Relaxed point defects in KHgAu (Pnma)

Each is one defect in a periodic cell, named by the atoms that it adds and removes. Nearby atoms may have rearranged, and its site needn't be the most stable one. Unless it was free, the lattice is the bulk crystal's, which may come from another functional.

One K vacancy (Au16Hg16K15), relaxed in r2SCAN:
47
Lattice="-7.9961 0 8.3985 7.9961 -9.8723 0 15.9922 -19.7445 16.7969" pbc="T T T"
Au 6.409 -8.638 0.813
K 3.949 -6.185 1.639
K 7.951 -11.052 2.657
Au 2.405 -3.695 3.394
Hg 5.466 -8.638 3.562
Hg 2.544 -6.175 4.889
Au 5.519 -11.148 4.975
K 0.035 -3.701 5.835
K 4.083 -8.638 6.745
Hg 6.658 -10.959 7.588
Au 1.588 -6.178 7.598
Hg -1.426 -6.171 7.728
Hg 9.414 -13.597 9.101
Hg 1.437 -8.638 9.099
Au 6.431 -13.549 9.184
Au 14.363 -18.51 9.264
K 11.974 -16.052 10.003
K 3.977 -11.096 10.003
K 15.948 -20.971 10.948
K 7.951 -16.097 11.056
Au 10.401 -13.582 11.793
Au 2.448 -8.638 11.791
Hg 13.409 -18.51 11.948
Hg 5.423 -13.547 11.885
Hg 10.569 -16.057 13.302
Hg 2.573 -11.091 13.302
Au 13.6 -20.983 13.416
Au 5.519 -16 13.374
K 8.031 -13.576 14.233
K 11.975 -18.51 15.17
K 4.047 -13.581 15.174
Hg 6.658 -16.19 15.987
Au 9.595 -16.013 15.99
Au 1.599 -11.136 15.99
Hg 14.566 -20.977 16.126
Hg 9.342 -18.51 17.385
Hg 17.411 -23.424 17.499
Au 14.427 -23.472 17.582
K 11.945 -20.963 18.436
K 15.948 -25.922 19.346
Au 10.354 -18.51 20.165
Hg 13.419 -23.474 20.284
Hg 10.54 -20.974 21.686
Au 13.6 -25.91 21.815
K 8.032 -18.51 22.636
K 12.043 -23.44 23.573
Au 9.585 -20.971 24.395
